Relaxed structures from a DFT study of these cases:
- Al on Ga's site with added H near the interface of amorphous HfO2 on amorphous InGa3Zn2O8
- Al on Ga's site near the interface of amorphous HfO2 on amorphous InGa3Zn2O8

They can include metastable forms and reference structures, such as a clean host or a free molecule. Learned potentials proposed many of the starting structures, and made any amorphous part.

A periodic cell (Ga30Hf40In10O160Zn20), relaxed in r2SCAN:
260
Lattice="11 0 0 0 11 0 0 0 25.96" pbc="T T T"
Ga 0.842 4.846 0.198
O 0.581 1.308 0.345
Ga 1.793 9.326 0.555
O 4.292 10.976 0.648
O 4.482 5.73 0.744
O 0.563 7.983 0.777
O 3.438 8.442 0.93
Zn 4.744 1.883 0.976
O 10.236 5.821 0.96
In 9.681 2.446 1.075
O 7.639 9.967 1.326
Zn 7.238 0.861 1.717
O 1.792 5.487 1.706
O 7.141 5.851 1.701
Zn 7.057 7.959 1.777
In 9.727 9.835 1.818
O 0.956 10.343 1.907
Ga 1.35 1.27 2.092
O 3.104 2.006 2.132
O 6.203 2.607 2.139
Zn 5.666 4.564 2.087
Ga 4.472 9.759 2.087
O 0.525 3.004 2.347
Ga 0.465 6.763 2.273
O 9.019 7.786 2.316
O 9.283 0.875 2.47
Ga 8.846 5.624 2.535
In 3.431 6.74 2.514
O 8.883 3.736 2.578
Zn 2.571 3.809 2.667
O 5.215 8.06 2.865
O 5.717 0.056 3.003
O 1.653 7.862 3.157
O 4.184 4.825 3.365
O 3.255 10.192 3.395
Zn 7.52 2.908 3.643
O 10.535 5.798 3.581
Zn 3.986 1.008 3.667
Ga 1.435 9.669 3.713
Ga 0.08 4.039 3.846
O 1.13 0.755 4.047
O 10.263 9.656 3.967
O 8.063 6.113 4.268
In 10.052 0.8 4.496
O 1.816 4.134 4.55
In 9.06 7.956 4.49
Ga 6.727 10.716 4.476
Ga 5.524 7.933 4.694
O 7.138 8.963 4.684
O 3.329 6.744 4.849
O 8.004 1.03 4.951
O 10.178 2.956 5.03
O 6.516 3.65 5.057
Ga 3.364 4.934 5.153
O 3.654 1.946 5.254
Ga 7.124 5.269 5.581
O 1.562 9.328 5.572
O 5.899 6.601 5.869
O 5.866 0.346 5.989
In 1.874 1.22 6.004
Ga 2.69 7.979 6.01
O 4.395 8.819 5.951
Zn 5.06 2.87 6.129
O 9.729 7.893 6.463
O 10.762 0.304 6.559
Zn 0.01 9.305 6.715
Ga 7.479 1.141 6.789
Ga 10.429 3.405 6.786
O 4.044 4.478 6.817
Ga 4.7 10.346 6.95
O 8.036 5.101 7.19
O 1.018 2.609 7.314
O 10.597 5.143 7.282
O 3.06 0.039 7.404
Zn 5.67 7.604 7.491
O 9.085 2.31 7.58
O 6.327 2.367 7.565
Ga 9.169 6.558 7.617
O 2.066 7.458 7.681
O 8.258 10.805 7.891
O 5.793 9.526 8.142
Ga 9.931 0.64 8.225
Zn 0.97 5.906 8.273
O 7.565 7.47 8.343
In 7.722 3.639 8.682
Ga 4.222 4.741 8.715
O 0.435 9.829 8.671
Ga 7.554 9.295 8.825
O 4.579 6.702 8.862
Ga 2.243 10.364 8.915
Zn 1.754 2.699 9.006
O 3.754 2.942 9.149
Zn 5.418 1.802 9.161
O 10.28 6.877 9.212
Ga 2.884 7.404 9.422
O 6.012 4.633 9.534
O 2.414 5.48 9.583
O 3.45 9.184 9.647
O 1.933 0.812 9.959
Ga 10.78 8.671 10.01
O 9.912 1.028 10.052
O 7.149 2.101 10.122
O 9.017 9.306 10.136
In 6.391 6.634 10.154
O 8.897 4.183 10.441
O 4.777 0.609 10.452
O 6.494 8.879 10.472
O 1.377 7.818 10.607
Ga 9.602 5.891 10.69
Ga 4.886 9.814 10.709
O 1.169 3.172 10.762
Ga 8.298 0.958 11.004
Zn 0.488 0.439 11.135
In 3.339 1.983 11.162
O 8.188 6.858 11.227
Ga 1.897 4.832 11.402
Zn 7.32 3.524 11.6
O 3.579 4.016 11.7
O 0.021 5.332 11.698
Ga 8.004 8.818 11.692
O 5.145 6.711 11.849
O 0.136 9.61 11.859
In 10.338 3.137 12.034
O 7.708 10.703 12.207
O 8.415 2.11 12.501
Ga 4.773 5.085 12.502
Ga 1.185 8.05 12.493
O 4.649 9.441 12.452
O 0.068 1.289 12.836
O 2.156 6.329 12.816
O 2.938 0.97 12.917
O 6.264 4.14 12.983
Zn 5.765 8.042 13.217
O 1.322 3.726 13.353
O 10.645 7.427 13.418
O 7.659 8.282 13.395
Zn 10.423 10.403 13.472
Zn 3.507 10.225 13.668
O 9.735 4.209 13.8
Hf 0.281 5.529 13.87
O 2.172 8.636 14.043
Hf 7.461 0.798 14.094
Hf 1.658 1.955 14.098
O 4.319 5.264 14.348
Zn 8.977 7.487 14.549
O 5.788 2.026 14.7
Hf 3.212 6.936 14.712
O 8.967 10.675 14.736
Hf 5.722 4.015 15.046
O 4.954 7.952 14.974
O 0.556 10.755 15.055
O 8.535 2.137 15.33
O 6.162 10.618 15.286
O 1.685 5.689 15.365
O 3.127 2.502 15.485
O 3.319 10.615 15.546
O 7.315 5.064 15.586
O 10.084 5.967 15.606
O 0.514 2.141 15.771
Hf 9.125 4.111 15.789
Hf 9.997 0.849 16.107
Hf 4.648 1.005 16.114
O 7.973 7.896 16.158
Hf 1.594 9.456 16.17
Hf 6.189 8.863 16.445
O 2.737 7.686 16.605
O 0.017 8.111 16.709
O 5.416 3.931 17.035
O 10.966 4.107 17.022
Hf 0.691 6.202 17.077
Hf 1.87 3 17.15
O 10.132 10.383 17.505
O 5.971 1.199 17.625
O 5.491 7.175 17.555
O 8.449 4.266 17.706
Hf 9.152 8.494 17.747
Hf 6.853 5.616 17.81
O 9.546 1.826 17.883
O 3.516 1.866 17.882
O 4.96 9.7 17.95
O 7.508 9.693 17.922
O 2.161 10.107 17.903
O 2.188 4.839 18.011
Hf 3.698 8.074 18.449
O 1.072 1.816 18.573
O 8.244 6.842 18.678
Hf 5.287 2.834 18.814
Hf 10.071 3.641 18.884
O 10.754 5.763 18.892
O 1.663 7.518 18.988
Hf 6.407 10.927 19.235
Hf 10.061 0.41 19.266
Hf 2.671 0.514 19.322
O 6.081 4.76 19.427
O 10.139 8.44 19.551
O 3.842 6.447 19.68
O 6.924 2.087 19.804
Hf 1.781 5.628 19.926
O 4.627 0.931 19.997
O 3.253 9.412 20.104
O 8.356 10.804 20.136
O 8.856 4.516 20.244
O 0.775 10.788 20.169
O 0.724 3.913 20.325
O 4.18 3.439 20.432
Hf 9.461 6.492 20.44
O 9.856 2.083 20.462
Hf 0.973 8.775 20.519
O 6.136 9.744 20.955
O 2.353 1.612 21.139
Hf 4.735 5.314 21.19
Hf 7.621 3.256 21.283
O 0.407 6.79 21.264
O 8.055 7.682 21.315
Hf 0.549 2.305 21.535
O 2.652 5.592 21.752
Hf 8.106 9.622 21.821
Hf 4.361 9.039 21.876
O 10.267 9.49 21.933
Hf 4.199 2.005 22.006
O 6.633 4.891 21.986
O 5.293 7.174 22.019
O 2.27 8.437 22.167
O 9.133 5.703 22.448
O 6.216 2.135 22.494
O 4.202 10.957 22.522
O 4.227 3.965 22.905
Hf 7.233 6.667 22.94
O 8.684 2.818 22.951
O 0.451 3.486 23.131
Hf 1.611 6.756 23.083
O 0.424 0.932 23.224
O 7.217 8.689 23.503
O 8.664 10.757 23.505
Hf 10.655 10.153 23.752
Hf 9.624 4.395 23.891
O 3.148 1.71 24.028
O 0.278 8.19 23.952
O 4.275 8.912 24.023
Hf 7.085 2.186 24.397
O 3.088 6.356 24.407
O 0.296 5.786 24.522
O 5.776 5.947 24.469
Hf 3.898 10.85 24.557
O 6.051 0.3 24.663
Hf 1.244 2.188 24.66
O 8.476 6.499 24.716
Hf 4.121 4.474 24.791
O 1.906 10.261 24.953
O 8.018 3.892 25.098
Hf 7.472 9.959 25.154
O 5.404 2.993 25.399
Hf 4.615 7.441 25.374
Hf 10.164 7.351 25.401
O 10.653 3.495 25.527
O 2.308 3.822 25.484
O 9.582 9.401 25.532
Zn 7.172 5.455 25.809
O 8.179 1.252 25.879
O 6.283 8.366 25.957
